Relaxed structures: amorphous Al0.6La0.4O0.91N0.39 on 4H-SiC

The learned potential PET-MAD made the insulator by melting and quenching. DFT then relaxed each cell, the stacks only partly.

A periodic stack with two interfaces, and hydrogen caps where the channel is cut (Al27C120H24La18N21O48Si120), relaxed in r2SCAN:
378
Lattice="9.2284 5.328 0 -9.2284 5.328 0 0 0 45.367" pbc="T T T"
Si 4.598 2.664 0.016
Si 1.508 7.975 0.041
Si 1.524 2.677 0.088
Si -6.116 5.315 0.106
Si 3.061 5.36 0.454
C -1.51 9.769 0.536
C -3.064 1.798 0.608
C -0.002 1.785 0.625
C -4.597 4.417 0.633
C -1.526 4.466 0.571
C 1.505 4.466 0.606
C 4.621 4.455 0.634
C -3.083 7.124 0.594
C -0.033 7.106 0.609
C 3.07 1.793 0.663
C -7.67 4.429 0.652
C 3.076 7.133 0.675
Si -3.066 1.788 2.481
Si -0.007 1.769 2.497
Si -4.602 4.427 2.503
Si -1.538 4.448 2.464
Si -6.153 7.1 2.536
Si -3.073 7.103 2.488
Si -0.02 7.101 2.49
Si -1.524 9.77 2.462
Si 1.534 9.765 2.515
Si 1.516 4.442 2.553
Si 4.627 4.441 2.558
Si 3.082 7.121 2.566
C -1.538 0.888 3.142
C 1.538 0.888 3.142
C -6.152 3.552 3.142
C -3.076 3.552 3.142
C 0 3.552 3.142
C 3.076 3.552 3.142
C 6.152 3.552 3.142
C -4.614 6.216 3.142
C -1.538 6.216 3.142
C 1.538 6.216 3.142
C 4.614 6.216 3.142
C 0 8.88 3.142
Si -1.538 0.888 5.036
Si 1.538 0.888 5.036
Si -6.152 3.552 5.036
Si -3.076 3.552 5.036
Si 0 3.552 5.036
Si 3.076 3.552 5.036
Si 6.152 3.552 5.036
Si -4.614 6.216 5.036
Si -1.538 6.216 5.036
Si 1.538 6.216 5.036
Si 4.614 6.216 5.036
Si 0 8.88 5.036
C -3.076 1.776 5.666
C 0 1.776 5.666
C 3.076 1.776 5.666
C -7.69 4.44 5.666
C -4.614 4.44 5.666
C -1.538 4.44 5.666
C 1.538 4.44 5.666
C 4.614 4.44 5.666
C 7.69 4.44 5.666
C -3.076 7.104 5.666
C 0 7.104 5.666
C 3.076 7.104 5.666
Si -3.076 1.776 7.554
Si 0 1.776 7.554
Si 3.076 1.776 7.554
Si -7.69 4.44 7.554
Si -4.614 4.44 7.554
Si -1.538 4.44 7.554
Si 1.538 4.44 7.554
Si 4.614 4.44 7.554
Si 7.69 4.44 7.554
Si -3.076 7.104 7.554
Si 0 7.104 7.554
Si 3.076 7.104 7.554
C 0 0 8.178
C -4.614 2.664 8.178
C -1.538 2.664 8.178
C 1.538 2.664 8.178
C 4.614 2.664 8.178
C -6.152 5.328 8.178
C -3.076 5.328 8.178
C 0 5.328 8.178
C 3.076 5.328 8.178
C 6.152 5.328 8.178
C -1.538 7.992 8.178
C 1.538 7.992 8.178
Si 0 0 10.071
Si -4.614 2.664 10.071
Si -1.538 2.664 10.071
Si 1.538 2.664 10.071
Si 4.614 2.664 10.071
Si -6.152 5.328 10.071
Si -3.076 5.328 10.071
Si 0 5.328 10.071
Si 3.076 5.328 10.071
Si 6.152 5.328 10.071
Si -1.538 7.992 10.071
Si 1.538 7.992 10.071
C -3.076 1.776 10.702
C 0 1.776 10.702
C 3.076 1.776 10.702
C -7.69 4.44 10.702
C -4.614 4.44 10.702
C -1.538 4.44 10.702
C 1.538 4.44 10.702
C 4.614 4.44 10.702
C 7.69 4.44 10.702
C -3.076 7.104 10.702
C 0 7.104 10.702
C 3.076 7.104 10.702
H -3.076 1.776 11.772
H 0 1.776 11.772
H 3.076 1.776 11.772
H -7.69 4.44 11.772
H -4.614 4.44 11.772
H -1.538 4.44 11.772
H 1.538 4.44 11.772
H 4.614 4.44 11.772
H 7.69 4.44 11.772
H -3.076 7.104 11.772
H 0 7.104 11.772
H 3.076 7.104 11.772
H -3.076 1.776 15.632
H 0 1.776 15.632
H 3.076 1.776 15.632
H -7.69 4.44 15.632
H -4.614 4.44 15.632
H -1.538 4.44 15.632
H 1.538 4.44 15.632
H 4.614 4.44 15.632
H 7.69 4.44 15.632
H -3.076 7.104 15.632
H 0 7.104 15.632
H 3.076 7.104 15.632
C -3.076 1.776 16.702
C 0 1.776 16.702
C 3.076 1.776 16.702
C -7.69 4.44 16.702
C -4.614 4.44 16.702
C -1.538 4.44 16.702
C 1.538 4.44 16.702
C 4.614 4.44 16.702
C 7.69 4.44 16.702
C -3.076 7.104 16.702
C 0 7.104 16.702
C 3.076 7.104 16.702
Si 0 0 17.333
Si -4.614 2.664 17.333
Si -1.538 2.664 17.333
Si 1.538 2.664 17.333
Si 4.614 2.664 17.333
Si -6.152 5.328 17.333
Si -3.076 5.328 17.333
Si 0 5.328 17.333
Si 3.076 5.328 17.333
Si 6.152 5.328 17.333
Si -1.538 7.992 17.333
Si 1.538 7.992 17.333
C 0 0 19.227
C -4.614 2.664 19.227
C -1.538 2.664 19.227
C 1.538 2.664 19.227
C 4.614 2.664 19.227
C -6.152 5.328 19.227
C -3.076 5.328 19.227
C 0 5.328 19.227
C 3.076 5.328 19.227
C 6.152 5.328 19.227
C -1.538 7.992 19.227
C 1.538 7.992 19.227
Si -3.076 1.776 19.85
Si 0 1.776 19.85
Si 3.076 1.776 19.85
Si -7.69 4.44 19.85
Si -4.614 4.44 19.85
Si -1.538 4.44 19.85
Si 1.538 4.44 19.85
Si 4.614 4.44 19.85
Si 7.69 4.44 19.85
Si -3.076 7.104 19.85
Si 0 7.104 19.85
Si 3.076 7.104 19.85
C -3.076 1.776 21.738
C 0 1.776 21.738
C 3.076 1.776 21.738
C -7.69 4.44 21.738
C -4.614 4.44 21.738
C -1.538 4.44 21.738
C 1.538 4.44 21.738
C 4.614 4.44 21.738
C 7.69 4.44 21.738
C -3.076 7.104 21.738
C 0 7.104 21.738
C 3.076 7.104 21.738
Si -1.538 0.888 22.369
Si 1.538 0.888 22.369
Si -6.152 3.552 22.369
Si -3.076 3.552 22.369
Si 0 3.552 22.369
Si 3.076 3.552 22.369
Si 6.152 3.552 22.369
Si -4.614 6.216 22.369
Si -1.538 6.216 22.369
Si 1.538 6.216 22.369
Si 4.614 6.216 22.369
Si 0 8.88 22.369
C -1.538 0.888 24.262
C 1.538 0.888 24.262
C -6.152 3.552 24.262
C -3.076 3.552 24.262
C 0 3.552 24.262
C 3.076 3.552 24.262
C 6.152 3.552 24.262
C -4.614 6.216 24.262
C -1.538 6.216 24.262
C 1.538 6.216 24.262
C 4.614 6.216 24.262
C 0 8.88 24.262
Si -0.013 1.784 24.908
Si -7.686 4.437 24.896
Si -4.61 4.433 24.887
Si -1.541 4.426 24.904
Si 1.537 4.44 24.876
Si 4.615 4.441 24.899
Si 7.702 4.447 24.919
Si -6.153 7.095 24.872
Si -3.073 7.107 24.871
Si -0.006 7.096 24.869
Si 3.079 7.097 24.868
Si 6.149 7.099 24.923
C -3.068 7.106 26.747
C -0.022 7.068 26.739
C 3.068 7.083 26.731
C -0.023 1.811 26.807
C -4.593 4.421 26.79
C -1.555 4.402 26.817
C 1.534 4.434 26.755
C 4.606 4.428 26.791
C -6.155 7.069 26.765
C 6.122 7.082 26.84
C 1.565 9.745 26.79
C -1.491 9.786 26.815
Si 1.543 2.662 27.334
Si 1.518 7.943 27.312
Si -6.122 5.292 27.387
Si -3.06 5.333 27.376
Si -0.017 5.293 27.389
Si 3.051 5.332 27.4
Si -4.613 7.973 27.353
Si -1.514 8.003 27.356
Si 4.561 7.969 27.414
Si 0.077 0.056 27.502
Si -1.596 2.627 27.522
Si 6.171 5.288 27.492
O 1.458 7.763 28.925
O 1.747 2.696 29.009
O 0.006 5.143 29.024
O -3.028 5.501 29.027
O -1.555 7.918 29.015
N 0.348 0.248 29.142
O -5.883 5.398 29.095
N -4.61 7.936 29.117
O 4.25 8.046 29.056
O -1.76 2.546 29.209
N 6.086 5.197 29.184
N 2.974 5.349 29.155
Al -3.013 7.178 29.706
Al 4.518 4.439 29.756
Al -6.118 7.078 29.814
Al 1.399 4.662 30.026
Al 2.682 7.045 30.07
Al -5.292 4.053 30.22
Al 6.778 6.436 30.334
Al 0.513 1.684 30.387
La 0.199 9.055 30.495
La -1.696 4.555 30.93
O 0.532 3.445 31.037
O 2.591 8.596 31
O 2.176 1.396 31.245
O 1.507 6.107 31.207
O -0.883 0.934 31.276
O 3.982 3.904 31.333
O -2.688 6.841 31.362
O -4.072 4.154 31.45
N 5.422 6.533 31.607
Al 4.913 4.97 32.462
Al -3.829 2.739 32.591
O -0.507 7.846 32.598
Al 0.792 6.633 32.842
O -2.089 3.17 32.874
Al -2.291 7.685 32.883
La 2.2 3.344 33.11
N 6.341 4.046 33.22
O 0.033 5.074 33.287
La 8.173 5.472 33.565
N 3.647 4.962 33.785
O 1.889 7.431 33.912
Al -0.947 3.793 34.01
O -4.761 2.777 34.084
O -2.885 6.775 34.278
La -5.857 5.104 34.396
O 0.283 2.68 34.605
Al 3.332 6.578 34.594
N -8.069 5.178 34.78
O 3.39 2.314 35.336
La 5.227 3.931 35.392
O -1.763 4.331 35.448
Al -2.205 6.034 35.682
Al 0.346 1.214 35.754
N 7.779 5.949 35.883
O 2.074 6.073 36.012
O 4.543 6.268 35.988
O -0.748 6.754 36.325
La 1.072 8.262 36.252
O -5.493 4.525 36.521
La -3.413 2.849 36.706
La 0.478 4.535 36.771
O 1.161 1.956 37.148
Al 2.876 2.436 37.051
O -3.195 5.918 37.115
Al 3.412 5.961 37.362
N 2.947 4.193 37.823
Al -4.729 5.42 37.923
O 5.963 3.585 38.088
O 2.569 7.365 38.114
O -1.587 2.593 38.193
La 7.442 5.505 38.167
O -0.218 8.766 38.239
O 4.985 6.276 38.467
N -5.475 7.009 38.528
La -1.78 7.059 38.733
O -0.242 5.283 38.773
Al 4.354 3.486 38.909
N -4.216 3.998 39.001
Al 3.48 8.355 39.263
La 1.455 1.604 39.752
O -7.005 4.144 39.821
Al 0.546 8.997 39.819
La -2.019 3.56 40.148
O 9.009 5.268 40.135
Al 4.937 6.113 40.22
La 1.431 5.506 40.261
N 4.372 4.309 40.632
O 3.478 7.11 40.665
N 0.474 3.458 41.065
N 6.373 6.754 41.129
N 0.221 7.702 41.082
O -2.103 6.204 41.185
O -6.62 6.338 41.6
La -4.22 6.516 42.12
La 7.865 4.757 42.171
La 2.659 8.805 42.277
Al -0.772 6.734 42.389
Al -0.012 3.579 42.831
La 3.948 4.932 42.813
Al -3.061 1.896 42.917
Al 1.762 1.072 43.106
N -1.494 2.678 43.547
N 0.025 5.346 43.455
N -8.879 5.378 43.574
N 6.052 5.406 43.631
N 4.526 7.825 43.559
O -1.528 7.901 43.596
O 4.48 2.811 43.748
O -3.208 5.414 43.718
O 1.495 2.735 43.765
O -6.099 5.466 43.838
O 1.532 7.793 43.82
Si -0.032 5.388 45.188
Si -1.53 2.691 45.263
Si -9.156 5.34 45.266
Si -3.091 5.327 45.321
Si 6.186 5.369 45.32
Si -1.543 7.984 45.268
Si 4.618 7.978 45.254

A periodic stack with two interfaces, and hydrogen caps where the channel is cut (Al27C120H24La18N21O48Si120), relaxed in r2SCAN:
378
Lattice="9.2284 5.328 0 -9.2284 5.328 0 0 0 46.0294" pbc="T T T"
Si -1.551 2.669 0.012
Si 0 0.001 0.07
Si 1.538 2.678 0.077
Si 0.015 5.315 0.107
Si 4.594 7.964 0.129
C -0.001 1.782 0.632
C -4.6 4.444 0.596
C -1.533 4.431 0.646
C 4.629 4.437 0.571
C 7.693 4.452 0.614
C -6.157 7.089 0.615
C -3.081 7.106 0.605
C -0.031 7.111 0.599
C 3.042 7.089 0.65
C 1.533 9.757 0.633
C -3.072 1.779 0.67
C 1.557 4.437 0.673
Si -0.001 1.777 2.527
Si -4.611 4.447 2.507
Si -1.541 4.437 2.526
Si 1.55 4.441 2.538
Si 4.619 4.439 2.479
Si 7.686 4.437 2.505
Si -6.147 7.101 2.507
Si -3.076 7.107 2.488
Si -0.011 7.11 2.499
Si 3.064 7.095 2.521
Si 6.156 7.099 2.534
Si 1.538 9.765 2.519
C -1.538 0.888 3.142
C 1.538 0.888 3.142
C -6.152 3.552 3.142
C -3.076 3.552 3.142
C 0 3.552 3.142
C 3.076 3.552 3.142
C 6.152 3.552 3.142
C -4.614 6.216 3.142
C -1.538 6.216 3.142
C 1.538 6.216 3.142
C 4.614 6.216 3.142
C 0 8.88 3.142
Si -1.538 0.888 5.036
Si 1.538 0.888 5.036
Si -6.152 3.552 5.036
Si -3.076 3.552 5.036
Si 0 3.552 5.036
Si 3.076 3.552 5.036
Si 6.152 3.552 5.036
Si -4.614 6.216 5.036
Si -1.538 6.216 5.036
Si 1.538 6.216 5.036
Si 4.614 6.216 5.036
Si 0 8.88 5.036
C -3.076 1.776 5.666
C 0 1.776 5.666
C 3.076 1.776 5.666
C -7.69 4.44 5.666
C -4.614 4.44 5.666
C -1.538 4.44 5.666
C 1.538 4.44 5.666
C 4.614 4.44 5.666
C 7.69 4.44 5.666
C -3.076 7.104 5.666
C 0 7.104 5.666
C 3.076 7.104 5.666
Si -3.076 1.776 7.554
Si 0 1.776 7.554
Si 3.076 1.776 7.554
Si -7.69 4.44 7.554
Si -4.614 4.44 7.554
Si -1.538 4.44 7.554
Si 1.538 4.44 7.554
Si 4.614 4.44 7.554
Si 7.69 4.44 7.554
Si -3.076 7.104 7.554
Si 0 7.104 7.554
Si 3.076 7.104 7.554
C 0 0 8.178
C -4.614 2.664 8.178
C -1.538 2.664 8.178
C 1.538 2.664 8.178
C 4.614 2.664 8.178
C -6.152 5.328 8.178
C -3.076 5.328 8.178
C 0 5.328 8.178
C 3.076 5.328 8.178
C 6.152 5.328 8.178
C -1.538 7.992 8.178
C 1.538 7.992 8.178
Si 0 0 10.071
Si -4.614 2.664 10.071
Si -1.538 2.664 10.071
Si 1.538 2.664 10.071
Si 4.614 2.664 10.071
Si -6.152 5.328 10.071
Si -3.076 5.328 10.071
Si 0 5.328 10.071
Si 3.076 5.328 10.071
Si 6.152 5.328 10.071
Si -1.538 7.992 10.071
Si 1.538 7.992 10.071
C -3.076 1.776 10.702
C 0 1.776 10.702
C 3.076 1.776 10.702
C -7.69 4.44 10.702
C -4.614 4.44 10.702
C -1.538 4.44 10.702
C 1.538 4.44 10.702
C 4.614 4.44 10.702
C 7.69 4.44 10.702
C -3.076 7.104 10.702
C 0 7.104 10.702
C 3.076 7.104 10.702
H -3.076 1.776 11.772
H 0 1.776 11.772
H 3.076 1.776 11.772
H -7.69 4.44 11.772
H -4.614 4.44 11.772
H -1.538 4.44 11.772
H 1.538 4.44 11.772
H 4.614 4.44 11.772
H 7.69 4.44 11.772
H -3.076 7.104 11.772
H 0 7.104 11.772
H 3.076 7.104 11.772
H -3.076 1.776 15.632
H 0 1.776 15.632
H 3.076 1.776 15.632
H -7.69 4.44 15.632
H -4.614 4.44 15.632
H -1.538 4.44 15.632
H 1.538 4.44 15.632
H 4.614 4.44 15.632
H 7.69 4.44 15.632
H -3.076 7.104 15.632
H 0 7.104 15.632
H 3.076 7.104 15.632
C -3.076 1.776 16.702
C 0 1.776 16.702
C 3.076 1.776 16.702
C -7.69 4.44 16.702
C -4.614 4.44 16.702
C -1.538 4.44 16.702
C 1.538 4.44 16.702
C 4.614 4.44 16.702
C 7.69 4.44 16.702
C -3.076 7.104 16.702
C 0 7.104 16.702
C 3.076 7.104 16.702
Si 0 0 17.333
Si -4.614 2.664 17.333
Si -1.538 2.664 17.333
Si 1.538 2.664 17.333
Si 4.614 2.664 17.333
Si -6.152 5.328 17.333
Si -3.076 5.328 17.333
Si 0 5.328 17.333
Si 3.076 5.328 17.333
Si 6.152 5.328 17.333
Si -1.538 7.992 17.333
Si 1.538 7.992 17.333
C 0 0 19.227
C -4.614 2.664 19.227
C -1.538 2.664 19.227
C 1.538 2.664 19.227
C 4.614 2.664 19.227
C -6.152 5.328 19.227
C -3.076 5.328 19.227
C 0 5.328 19.227
C 3.076 5.328 19.227
C 6.152 5.328 19.227
C -1.538 7.992 19.227
C 1.538 7.992 19.227
Si -3.076 1.776 19.85
Si 0 1.776 19.85
Si 3.076 1.776 19.85
Si -7.69 4.44 19.85
Si -4.614 4.44 19.85
Si -1.538 4.44 19.85
Si 1.538 4.44 19.85
Si 4.614 4.44 19.85
Si 7.69 4.44 19.85
Si -3.076 7.104 19.85
Si 0 7.104 19.85
Si 3.076 7.104 19.85
C -3.076 1.776 21.738
C 0 1.776 21.738
C 3.076 1.776 21.738
C -7.69 4.44 21.738
C -4.614 4.44 21.738
C -1.538 4.44 21.738
C 1.538 4.44 21.738
C 4.614 4.44 21.738
C 7.69 4.44 21.738
C -3.076 7.104 21.738
C 0 7.104 21.738
C 3.076 7.104 21.738
Si -1.538 0.888 22.369
Si 1.538 0.888 22.369
Si -6.152 3.552 22.369
Si -3.076 3.552 22.369
Si 0 3.552 22.369
Si 3.076 3.552 22.369
Si 6.152 3.552 22.369
Si -4.614 6.216 22.369
Si -1.538 6.216 22.369
Si 1.538 6.216 22.369
Si 4.614 6.216 22.369
Si 0 8.88 22.369
C -1.538 0.888 24.262
C 1.538 0.888 24.262
C -6.152 3.552 24.262
C -3.076 3.552 24.262
C 0 3.552 24.262
C 3.076 3.552 24.262
C 6.152 3.552 24.262
C -4.614 6.216 24.262
C -1.538 6.216 24.262
C 1.538 6.216 24.262
C 4.614 6.216 24.262
C 0 8.88 24.262
Si 0.002 1.78 24.858
Si -4.609 4.435 24.913
Si -1.54 4.447 24.886
Si 1.529 4.445 24.871
Si 4.618 4.433 24.876
Si -6.15 7.103 24.893
Si -3.075 7.106 24.906
Si -0.004 7.107 24.902
Si 3.09 7.099 24.882
Si 6.152 7.103 24.899
Si -1.541 9.762 24.884
Si 1.532 9.759 24.901
C 0.007 1.796 26.73
C 1.516 4.452 26.747
C -3.06 1.769 26.817
C -4.606 4.432 26.828
C 4.618 4.418 26.753
C 7.678 4.447 26.761
C -1.543 4.457 26.76
C -6.157 7.099 26.802
C -3.069 7.11 26.798
C 0.002 7.124 26.792
C 3.13 7.077 26.762
C 1.521 9.743 26.81
Si -0.035 0.032 27.349
Si -1.524 2.69 27.341
Si 1.529 2.676 27.32
Si 3.076 5.293 27.317
Si -6.167 5.305 27.413
Si -3.067 5.337 27.427
Si 6.141 5.306 27.381
Si -0.012 5.372 27.441
Si 1.592 7.918 27.388
Si -4.607 7.977 27.438
Si -4.585 2.655 27.491
Si -1.527 8.025 27.473
O -0.154 0.196 28.967
O -1.36 2.757 28.996
O 1.486 2.849 29.035
O 3.046 5.089 28.972
O 6.092 5.177 29.049
O -6.218 5.278 29.037
O 1.813 7.729 28.993
O -2.975 5.439 29.094
O 4.707 7.899 29.132
N 4.56 2.721 29.198
N -0.107 5.368 29.161
N -1.6 8.052 29.206
Al -0.014 3.677 29.705
Al 3.003 3.514 29.815
Al -1.522 6.326 29.827
Al 6.125 3.565 29.919
La 1.146 9.485 30.284
La -1.697 1.01 30.582
La 3.432 6.693 30.565
La -4.81 6.093 30.668
O -0.208 3.343 31.396
N 2.868 3.572 31.613
O -6.737 5.55 31.645
O -2.032 6.287 31.553
N 6.05 3.928 31.739
O 1.998 7.801 31.785
N -0.25 10.296 32.321
Al 1.223 3.478 32.514
La -2.378 4.037 32.642
Al 4.45 3.449 32.66
N -2.511 1.491 32.763
Al -7.893 5.677 32.925
Al 7.281 4.656 33.034
Al -2.526 7.11 33.135
N -4.373 6.945 33.179
O 0.82 1.959 33.437
La 0.753 7.559 33.602
N 1.036 4.876 33.715
Al -0.922 1.557 33.888
O 4.257 4.587 34.035
O -1.697 8.462 33.986
O -4.166 4.185 34.192
Al -5.231 5.665 34.242
O -1.606 5.821 34.169
O -6.934 5.047 34.262
O -1.293 3.192 34.492
Al 2.645 5.075 34.558
O 2.795 6.877 34.661
La 5.244 7.004 34.789
Al -0.335 4.61 34.914
N 7.751 5.614 35.124
O 0.463 8.436 35.863
Al -1.269 9.142 35.858
O -5.279 6.237 35.971
O 2.404 4.628 36.231
La -3.002 5.629 36.321
O -0.529 4.811 36.631
La -7.346 5.128 36.576
O -2.441 7.929 36.597
Al -1.217 1.036 36.914
O 4.5 6.195 36.889
La 2.018 6.78 36.987
O 0.512 1.606 37.172
La 4.333 3.663 37.158
N -2.4 2.43 37.453
O -1.029 10.01 37.541
O -5.689 3.419 37.561
Al 5.016 7.582 37.884
Al -1.256 3.867 38.069
N -2.367 5.327 38.528
Al 1.22 2.174 38.75
La -1.499 7.927 38.83
N 2.85 3.097 38.926
O 5.741 3.785 39.146
O 1.141 7.313 39.162
N -0.076 3.352 39.433
O 4.461 7.17 39.49
O -7.758 5.898 39.599
La 1.65 4.973 40.004
La 2.833 8.914 39.994
Al -2.863 5.208 40.251
La 6.091 5.882 40.598
O -4.606 5.063 40.684
La -4.824 7.685 40.686
O -2.421 6.84 40.867
Al 1.048 0.748 41.349
Al -0.569 3.233 41.285
O -2.148 4.105 41.465
N -0.698 1.382 41.81
O 5.52 4.065 41.916
O 1.403 9.738 41.936
O 2.446 1.714 42.009
N 0.729 4.464 41.971
O 4.759 7.03 42.106
La -1.152 6.327 42.922
La -4.172 4.039 42.967
Al -1.316 1.025 43.562
Al 5.953 3.625 43.596
Al 1.512 4.463 43.633
Al 4.521 6.221 43.646
Al 2.98 1.754 43.702
Al 1.444 9.713 43.698
N 3.028 5.334 44.229
N 6.208 5.439 44.211
N -4.694 7.91 44.207
N -1.736 8.1 44.206
N -6.274 5.311 44.263
O 0.021 0.04 44.383
O -1.547 2.544 44.409
O 1.629 2.777 44.419
O -2.88 5.279 44.367
O 1.425 8.117 44.38
O 0.143 5.204 44.511
O 4.553 7.794 44.533
Si -4.621 7.963 45.936
Si -1.576 8.018 45.909
Si -6.158 5.305 46.001
Si -3.034 5.342 46.015
Si 3.072 5.32 45.962
Si 6.173 5.357 45.998
Si 1.512 7.973 46.016
